Relaxed surfaces of Ti15S28 (R32)

Miller indices refer to the conventional cell with roughly a = 9.0 Å, c = 35.8 Å. A slab's termination, or an adsorbate's site, needn't be the most stable one. Unless it was free, the lattice is the bulk crystal's, which may come from another functional.

A (0001) slab (28 S and 15 Ti atoms, net moment 0.5 μB), relaxed in r2SCAN+rVV10:
43
Lattice="9.0149 0 0 4.5078 7.8069 0 0 0 23.5013" pbc="T T F"
S 8.365 1.885 7.344
S 12.216 6.302 7.344
S 6.465 7.428 7.344
S 5.188 0.734 7.387
S 2.549 2.949 7.387
S 5.787 4.126 7.387
S 9.016 5.205 7.365
Ti 0.001 0 8.681
Ti 3.311 1.071 8.755
Ti 6.433 2.332 8.755
Ti 9.61 3.368 8.789
Ti 3.78 4.405 8.755
Ti 7.128 5.608 8.789
Ti 10.309 6.638 8.789
S 7.125 0.385 10.208
S 1.279 1.445 10.208
S 4.508 2.603 10.191
S 7.725 3.733 10.212
S 10.936 4.823 10.212
S 5.12 5.978 10.208
S 8.386 7.058 10.212
Ti 0.001 0 11.751
S 3.878 0.749 13.289
S 9.627 1.829 13.294
S 6.428 2.984 13.289
S 3.218 4.075 13.289
S 9.016 5.205 13.311
S 5.787 6.363 13.294
S 11.633 7.423 13.294
Ti 5.801 1.169 14.712
Ti 2.62 2.199 14.712
Ti 8.287 3.402 14.746
Ti 5.103 4.439 14.712
Ti 10.941 5.476 14.746
Ti 7.819 6.737 14.746
Ti 0.001 0 14.82
S 4.508 2.603 16.136
S 10.294 3.682 16.114
S 7.057 4.859 16.114
S 9.695 7.074 16.114
S 1.957 0.379 16.158
S 7.709 1.505 16.157
S 3.858 5.923 16.157
